Relaxed structures: I4/mmm WSi2(001) on Fm-3m Cu(100)

5 cells of WSi2(001) on 8 of Cu(100), with [2-10] along [001]; the film is strained by −0.4% and −0.4% in the plane and +0.3% along its normal. The learned potential PET-MAD placed the film on the substrate, for up to three pairs of terminations. DFT then relaxed up to 6 Å on each side of the interface, with the rest of the substrate held and the rest of the film rigid, and the same atoms of each slab alone.

The interface (56 Cu, 30 Si and 15 W atoms), relaxed in r2SCAN+rVV10:
101
Lattice="5.0479 5.0479 0 -5.0479 5.0479 0 0 0 35.84" pbc="T T F"
Cu 0 2.523 6.604
Cu -2.524 5.047 6.604
Cu 0 5.047 6.604
Cu 2.524 5.047 6.604
Cu -2.524 7.571 6.604
Cu 0 7.571 6.604
Cu 2.524 7.571 6.604
Cu 0 10.095 6.604
Cu 1.261 1.261 8.322
Cu -1.263 3.784 8.322
Cu 1.261 3.784 8.322
Cu 3.785 3.785 8.322
Cu -1.263 6.308 8.322
Cu 1.261 6.308 8.322
Cu 3.785 6.308 8.322
Cu 1.261 8.832 8.322
Cu 0.001 0.001 10.1
Cu -2.523 2.525 10.1
Cu 0.001 2.525 10.1
Cu 2.525 2.525 10.1
Cu -2.523 5.049 10.1
Cu 0.001 5.049 10.1
Cu 2.525 5.049 10.1
Cu 0.001 7.573 10.1
Cu -1.262 1.262 11.854
Cu 1.262 1.262 11.854
Cu -3.786 3.786 11.854
Cu -1.262 3.786 11.854
Cu 1.262 3.786 11.854
Cu 3.786 3.786 11.854
Cu -1.262 6.31 11.854
Cu 1.262 6.31 11.854
Cu 0.002 2.521 13.629
Cu -2.531 5.041 13.574
Cu -0.007 5.076 13.616
Cu 2.537 5.065 13.574
Cu -2.501 7.58 13.606
Cu -0.001 7.579 13.643
Cu 2.488 7.561 13.603
Cu 0.01 10.066 13.615
Cu -1.355 3.805 15.295
Cu 1.341 3.861 15.283
Cu -3.73 6.229 15.325
Cu 3.75 6.261 15.331
Cu -1.281 6.347 15.409
Cu 1.253 6.335 15.465
Cu 1.237 8.793 15.508
Cu -1.222 8.861 15.474
Cu 0.1 2.578 16.789
Cu -0.153 4.968 17.029
Cu 2.501 2.579 17.12
Cu -0.039 0.194 17.254
Cu -2.26 2.433 17.254
Cu -2.607 4.96 17.322
Cu 2.378 5.038 17.349
Cu 0.019 7.518 17.414
Si 3.884 4.192 18.94
Si -0.224 2.295 18.972
Si 0.745 5.517 19.004
Si -2.111 6.451 19.007
Si 1.652 8.399 18.977
W 1.798 3.361 20.201
W -1.235 4.368 20.198
W -4.256 5.376 20.221
W 2.807 6.38 20.207
W -0.211 7.402 20.328
Si -0.22 2.353 21.5
Si -3.218 3.348 21.512
Si 3.82 4.397 21.504
Si 0.784 5.355 21.517
Si -2.259 6.39 21.517
Si 1.808 3.353 22.822
Si -1.226 4.374 22.823
Si -4.263 5.37 22.825
Si 2.806 6.389 22.825
Si -0.218 7.401 22.854
W -0.219 2.349 24.124
W -3.247 3.358 24.124
W 3.82 4.368 24.124
W 0.791 5.378 24.124
W -2.238 6.387 24.124
Si 1.802 3.357 25.416
Si -1.227 4.367 25.416
Si -4.255 5.377 25.416
Si 2.812 6.386 25.416
Si -0.217 7.396 25.416
Si -0.215 2.346 26.724
Si -3.244 3.356 26.724
Si 3.823 4.366 26.724
Si 0.795 5.375 26.724
Si -2.234 6.385 26.724
W 1.804 3.357 27.974
W -1.225 4.367 27.974
W -4.254 5.376 27.974
W 2.813 6.386 27.974
W -0.215 7.395 27.974
Si -0.212 2.349 29.259
Si -3.241 3.358 29.259
Si 3.826 4.368 29.259
Si 0.797 5.377 29.259
Si -2.232 6.387 29.259

The strained slab of I4/mmm WSi2(001) alone (30 Si and 15 W atoms), relaxed in r2SCAN+rVV10:
45
Lattice="5.0479 5.0479 0 -5.0479 5.0479 0 0 0 24" pbc="T T F"
Si -0.217 2.365 6.892
Si -3.246 3.374 6.892
Si 3.821 4.384 6.892
Si 0.792 5.393 6.892
Si -2.237 6.403 6.892
W 1.802 3.374 8.115
W -1.227 4.384 8.115
W -4.256 5.394 8.115
W 2.811 6.403 8.115
W -0.218 7.413 8.115
Si -0.217 2.365 9.402
Si -3.246 3.374 9.402
Si 3.821 4.384 9.402
Si 0.792 5.394 9.402
Si -2.237 6.403 9.402
Si 1.802 3.374 10.709
Si -1.227 4.384 10.709
Si -4.255 5.393 10.709
Si 2.812 6.403 10.709
Si -0.217 7.413 10.709
W -0.217 2.365 11.999
W -3.246 3.374 11.999
W 3.821 4.384 11.999
W 0.792 5.394 11.999
W -2.236 6.403 11.999
Si 1.804 3.373 13.292
Si -1.225 4.383 13.292
Si -4.254 5.392 13.292
Si 2.813 6.402 13.292
Si -0.216 7.412 13.292
Si -0.213 2.362 14.6
Si -3.242 3.372 14.6
Si 3.825 4.381 14.6
Si 0.796 5.391 14.6
Si -2.233 6.401 14.6
W 1.805 3.373 15.85
W -1.224 4.383 15.85
W -4.252 5.392 15.85
W 2.815 6.402 15.85
W -0.214 7.411 15.85
Si -0.211 2.364 17.135
Si -3.24 3.374 17.135
Si 3.827 4.384 17.135
Si 0.799 5.393 17.135
Si -2.23 6.403 17.135
